Relaxed structures from a DFT study of the etch step (*N)3SiF + HF(g) + NH3(g) → (*N)2SiF2 + *NH + NH3(g) (HF breaking the Si-N back bond, with NH3 as the proton's relay) on amorphous Si3N4 with 4.3 F and 4.3 NH per nm²

They can include metastable forms, forms that only their symmetry keeps from distorting, and reference structures, such as a clean host or a free molecule. Many lattices were held, and may come from another functional. Learned potentials proposed many of the starting structures, and made any amorphous part.

A slab (6 F, 22 H, 42 N and 31 Si atoms), relaxed in r2SCAN+rVV10 with the first 39 atoms held:
101
Lattice="10.7284 0 0 0.5929 10.8538 0 0 0 25" pbc="T T F"
H 2.188 4.547 6
H 5.754 2.33 6.18
H 10.494 4.261 6.169
H 3.997 7.335 6.398
H 6.981 8.052 6.418
H 3.483 2.948 6.589
H 6.258 10.457 6.727
H 5.228 4.859 6.786
Si 1.007 4.577 6.898
H 1.956 8.568 7.009
H 10.335 1.802 7.179
N 3.734 6.919 7.282
Si 5.192 1.868 7.478
N 3.711 2.662 7.536
N 8.811 6.255 7.483
H 2.967 10.382 7.474
N 5.474 0.144 7.553
H 8.732 0.884 7.606
H 11.187 8.916 7.608
N 0.959 6.191 7.706
Si 7.428 7.49 7.714
N 8.138 0.096 7.828
Si 4.791 5.75 7.882
Si 2.231 7.385 7.867
N 10.335 8.554 8.019
N 1.193 3.546 8.275
Si 10.277 6.88 8.401
N 3.258 10.443 8.433
Si 10.619 2.415 8.501
N 6.178 6.616 8.522
Si 6.697 0.455 8.707
N 6.376 2.136 8.839
Si 2.889 3.427 8.774
Si 9.291 9.658 8.783
Si 8.696 4.95 8.914
N 7.897 8.588 8.904
N 9.094 3.269 8.985
N 3.942 4.813 9.137
N 2.371 7.853 9.543
Si 2.266 0.797 9.617
N 0.543 1.139 9.562
Si 3.485 9.26 9.636
Si 7.494 3.034 9.816
N 9.795 5.96 9.791
N 7.268 4.74 9.882
N 3.084 2.268 10.003
N 4.979 8.635 10.023
Si 6.638 8.918 10.036
Si 6.419 6.2 10.211
N 7.102 10.532 10.342
N 9.641 10.517 10.315
Si 3.925 5.1 10.825
N 3.424 10.564 10.811
Si 10.522 0.256 10.891
Si 1.957 7.077 11.111
N 7.055 7.579 11.067
N 5.009 6.293 11.242
N 2.298 5.344 11.282
N 7.788 2.455 11.424
Si 10.02 5.757 11.458
Si 8.423 10.331 11.522
Si 3.66 2.457 11.628
N 4.646 3.804 11.633
Si 4.698 7.947 11.644
N 0.959 9.684 11.622
N 11.098 7.06 11.745
N 10.501 4.113 11.826
N 3.03 8.002 12.146
N 4.745 1.273 12.232
Si 9.422 2.752 12.233
N 10.48 1.366 12.251
Si 1.431 4.248 12.341
Si 4.384 10.701 12.259
Si 10.631 8.573 12.443
N 8.949 8.854 12.37
Si 6.473 1.739 12.487
H 5.012 4.095 12.534
N 8.708 6.019 12.529
Si 7.916 7.505 12.506
N 2.213 2.713 12.571
N 5.275 9.276 12.61
N 7.39 0.387 12.898
Si 2.13 9.361 12.859
Si 1.264 1.401 13.191
H 8.641 5.406 13.332
N 2.929 10.848 13.317
H 5.658 9.226 13.555
F 6.291 2.775 13.696
F 8.985 3.059 13.735
H 7.79 10.704 13.742
F 1.405 4.934 13.787
F 7.014 7.529 13.821
N 0.86 8.791 13.881
H 0.959 8.098 14.61
F 0.824 1.773 14.671
F 6.399 10.188 15.089
H 4.424 1.955 15.19
H 3.284 0.787 15.331
H 5.146 0.086 15.385
N 4.19 1.097 15.68
H 4.1 1.316 16.667

A slab (6 F, 19 H, 41 N and 31 Si atoms), relaxed in r2SCAN+rVV10 with the first 39 atoms held:
97
Lattice="10.7284 0 0 0.5929 10.8538 0 0 0 25" pbc="T T F"
H 2.188 4.547 6
H 5.754 2.33 6.18
H 10.494 4.261 6.169
H 3.997 7.335 6.398
H 6.981 8.052 6.418
H 3.483 2.948 6.589
H 6.258 10.457 6.727
H 5.228 4.859 6.786
Si 1.007 4.577 6.898
H 1.956 8.568 7.009
H 10.335 1.802 7.179
N 3.734 6.919 7.282
Si 5.192 1.868 7.478
N 3.711 2.662 7.536
N 8.811 6.255 7.483
H 2.967 10.382 7.474
N 5.474 0.144 7.553
H 8.732 0.884 7.606
H 11.187 8.916 7.608
N 0.959 6.191 7.706
Si 7.428 7.49 7.714
N 8.138 0.096 7.828
Si 4.791 5.75 7.882
Si 2.231 7.385 7.867
N 10.335 8.554 8.019
N 1.193 3.546 8.275
Si 10.277 6.88 8.401
N 3.258 10.443 8.433
Si 10.619 2.415 8.501
N 6.178 6.616 8.522
Si 6.697 0.455 8.707
N 6.376 2.136 8.839
Si 2.889 3.427 8.774
Si 9.291 9.658 8.783
Si 8.696 4.95 8.914
N 7.897 8.588 8.904
N 9.094 3.269 8.985
N 3.942 4.813 9.137
N 2.371 7.853 9.543
Si 2.259 0.789 9.641
N 0.539 1.16 9.592
Si 3.496 9.256 9.635
Si 7.464 3.053 9.803
N 9.804 5.966 9.793
N 7.267 4.751 9.858
N 3.069 2.271 10.005
N 4.999 8.634 10.019
Si 6.661 8.91 10.048
Si 6.435 6.204 10.205
N 9.665 10.442 10.302
N 7.119 10.53 10.348
Si 3.937 5.087 10.834
N 3.446 10.554 10.827
Si 10.493 0.294 10.899
Si 1.989 7.071 11.138
N 7.112 7.558 11.056
N 5.024 6.287 11.235
N 2.318 5.321 11.342
N 7.69 2.55 11.425
Si 10.066 5.782 11.455
Si 8.447 10.319 11.519
Si 3.699 2.442 11.599
N 4.689 3.789 11.607
Si 4.704 7.931 11.622
N 0.399 7.104 11.749
N 0.989 9.802 11.729
N 10.52 4.119 11.805
N 4.797 1.256 12.165
N 10.166 1.404 12.161
Si 9.316 2.868 12.194
N 3.054 8.029 12.152
Si 4.503 10.653 12.216
Si 1.441 4.163 12.379
N 8.988 8.869 12.415
Si 6.471 1.771 12.486
H 5.021 4.069 12.526
N 8.751 6.02 12.532
Si 7.959 7.507 12.506
Si 10.686 8.613 12.484
N 2.306 2.658 12.634
N 5.408 9.221 12.553
N 7.39 0.403 12.871
Si 2.2 9.43 12.909
H 10.13 0.953 13.07
H 8.737 5.449 13.369
N 3.226 10.735 13.436
H 5.556 9.082 13.549
F 6.281 2.743 13.733
F 8.925 3.162 13.714
F 1.368 4.823 13.835
F 7.074 7.529 13.84
H 8.009 10.795 13.768
Si 2.227 1.487 13.917
N 0.932 8.813 13.92
F 0.816 1.53 14.63
H 1.05 8.109 14.636
F 3.275 1.917 15.021
